Relaxed surfaces of WBeO4 (P63mc)

Miller indices refer to the conventional cell with roughly a = 5.5 Å, c = 9.0 Å. A slab's termination, or an adsorbate's site, needn't be the most stable one. Unless it was free, the lattice is the bulk crystal's, which may come from another functional.

A (11-20) slab (8 Be, 32 O and 8 W atoms), relaxed in r2SCAN:
48
Lattice="9.0024 0 0 0 9.5718 0 0 0 25.9189" pbc="T T F"
O 8.314 2.506 7.618
O 3.813 7.066 7.618
O 1.81 1.681 8.737
O 6.311 7.891 8.737
O 3.949 0.104 8.802
O 8.45 9.468 8.802
W 0.013 1.608 8.885
W 4.514 7.964 8.885
Be 3.26 1.424 9.099
Be 7.761 8.148 9.099
O 4.002 2.462 9.983
O 8.503 7.11 9.983
O 8.52 2.31 10.447
O 4.019 7.261 10.447
W 4.541 3.212 11.51
W 0.04 6.36 11.51
O 6.303 3.189 11.594
Be 7.926 3.165 11.643
O 8.47 4.693 11.599
O 3.969 4.879 11.599
O 1.802 6.382 11.594
Be 3.424 6.407 11.643
O 3.882 2.289 12.858
O 8.383 7.282 12.858
O 8.383 2.497 13.061
O 3.882 7.075 13.061
O 3.969 0.093 14.32
O 1.802 1.596 14.325
Be 3.424 1.621 14.276
O 6.303 7.975 14.325
Be 7.926 7.951 14.276
O 8.47 9.479 14.32
W 0.04 1.574 14.409
W 4.541 7.998 14.409
O 4.019 2.475 15.472
O 8.52 7.096 15.472
O 8.503 2.324 15.935
O 4.002 7.248 15.935
Be 7.761 3.362 16.82
Be 3.26 6.21 16.82
W 4.514 3.178 17.034
W 0.013 6.394 17.034
O 8.45 4.682 17.117
O 3.949 4.89 17.117
O 6.311 3.105 17.182
O 1.81 6.466 17.182
O 3.813 2.28 18.301
O 8.314 7.292 18.301

A (10-10) slab (6 Be, 24 O and 6 W atoms), relaxed in r2SCAN:
36
Lattice="5.5263 0 0 0 9.0024 0 0 0 29.2436" pbc="T T F"
O 0 8.153 7.791
O 0 1.781 8.98
Be 0 3.243 9.305
W 0 8.986 9.281
O 1.306 4.018 9.585
O 4.22 4.018 9.585
O 1.447 8.525 10.215
O 4.079 8.525 10.215
W 2.763 4.527 10.476
O 2.763 6.269 10.671
Be 2.763 7.916 10.846
O 2.763 3.763 12.057
O 2.763 8.213 12.462
Be 2.763 3.38 13.652
O 2.763 1.773 13.809
W 2.763 0.012 14.028
O 1.444 4.021 14.315
O 4.082 4.021 14.315
O 1.319 8.522 14.928
O 4.207 8.522 14.928
W 0 4.513 15.216
O 0 6.274 15.434
Be 0 7.881 15.591
O 0 3.712 16.782
O 0 8.264 17.186
Be 0 3.415 18.398
O 0 1.768 18.572
W 0 0.026 18.768
O 1.316 4.024 19.029
O 4.21 4.024 19.029
O 1.457 8.519 19.659
O 4.069 8.519 19.659
Be 2.763 7.744 19.939
W 2.763 4.485 19.963
O 2.763 6.282 20.264
O 2.763 3.652 21.452
